Relaxed surfaces of InNaS2 (R-3m)

Miller indices refer to the conventional cell with roughly a = 3.8 Å, c = 19.9 Å. A slab's termination, or an adsorbate's site, needn't be the most stable one. Unless it was free, the lattice is the bulk crystal's, which may come from another functional.

A (10-14) slab (6 In, 6 Na and 12 S atoms), relaxed in r2SCAN:
24
Lattice="3.8222 0 0 0 7.9698 0 0 0 28.8203" pbc="T T F"
S 0 4.334 7.316
Na 1.911 2.118 7.447
S 0 7.848 7.603
In 1.911 5.988 7.749
In 0 0.016 10.249
Na 0 3.968 10.218
S 1.911 1.824 10.345
S 1.911 6.129 10.291
S 0 0.026 12.908
In 1.911 1.844 13.027
S 0 3.66 13.132
Na 1.911 5.811 13.078
S 1.911 1.84 15.688
Na 0 7.658 15.743
In 0 3.656 15.793
S 1.911 5.473 15.912
S 0 3.675 18.475
S 0 7.34 18.53
Na 1.911 1.532 18.602
In 1.911 5.483 18.571
In 0 7.481 21.071
S 1.911 5.621 21.217
Na 0 3.381 21.373
S 1.911 1.165 21.504

A (10-17) slab (14 In, 14 Na and 28 S atoms), relaxed in r2SCAN:
56
Lattice="7.6444 0 0 -1.9111 10.183 0 0 0 29.9203" pbc="T T F"
Na 0.001 6.035 7.531
S 1.916 4.245 8.122
S 5.729 4.245 8.121
S 1.912 0.813 8.785
S 5.733 0.827 8.813
In 3.82 2.533 8.769
In 0.002 2.553 8.781
Na 1.939 9.053 9.601
Na 5.706 9.053 9.6
S -0.001 6.963 10.146
S 3.823 6.951 10.22
In 1.926 5.171 10.594
In 5.718 5.168 10.591
S 0.002 3.41 11.181
S 3.82 3.388 11.17
Na 1.907 1.312 11.701
Na 5.738 1.321 11.718
S 1.905 9.473 12.398
S 5.74 9.472 12.397
In 0 7.689 12.788
In 3.822 7.673 12.755
S 1.896 5.906 13.149
S 5.749 5.904 13.149
Na 0.002 3.841 13.942
Na 3.82 3.844 13.938
S 1.912 1.784 14.583
S 5.732 1.788 14.6
In 3.824 -0.001 14.959
In 7.643 0.001 14.961
S -0.001 8.399 15.338
S 3.823 8.395 15.321
Na 1.909 6.342 15.978
Na 5.735 6.338 15.983
S 0.015 4.277 16.771
S 3.807 4.279 16.771
In 1.911 2.494 17.133
In 5.733 2.51 17.166
S 0.007 0.71 17.522
S 3.816 0.711 17.523
Na 0.004 8.871 18.219
Na 3.818 8.862 18.202
S 1.909 6.773 18.739
S 5.736 6.795 18.75
In -0.015 5.012 19.326
In 3.837 5.015 19.329
S 5.733 3.232 19.701
S 1.912 3.22 19.774
Na -0.027 1.13 20.319
Na 3.85 1.13 20.32
In 1.909 7.63 21.139
S -0.001 9.37 21.135
S 3.823 9.356 21.108
In 5.736 7.65 21.151
S -0.005 5.938 21.798
S 3.826 5.938 21.799
Na 1.91 4.148 22.389

A (21-34) slab (9 In, 9 Na and 18 S atoms), relaxed in r2SCAN:
36
Lattice="6.9934 0 0 2.089 9.8945 0 0 0 24.6234" pbc="T T F"
S 7.296 8.731 7.254
Na 3.537 1.557 7.368
S 1.999 4.232 7.373
In 8.242 6.52 7.838
S 5.872 2.348 8.549
Na 4.474 4.916 8.629
In 6.798 -0.001 8.858
S 3.247 7.555 8.911
S 2.031 1.048 9.718
In 0.96 3.458 9.65
Na 5.672 8.457 9.794
S 6.914 5.882 9.897
Na 4.534 2.023 10.989
S 3.094 4.508 11.102
In 2.164 6.94 11.227
S 7.996 9.34 11.195
S 6.995 2.879 12.165
In 1.044 0.518 12.312
Na 5.586 5.465 12.312
S 4.177 8.051 12.458
S 3.175 1.59 13.429
In 2.014 3.99 13.396
S 8.078 6.422 13.521
Na 6.638 8.907 13.634
S 4.258 5.048 14.726
Na 5.499 2.473 14.83
S 2.147 9.882 14.905
In 3.218 7.472 14.973
S 0.931 3.375 15.712
In 2.285 1.036 15.766
Na 6.697 6.014 15.994
S 5.299 8.582 16.074
In 2.929 4.41 16.786
S 2.179 6.698 17.251
Na 7.634 9.373 17.255
S 3.875 2.199 17.37
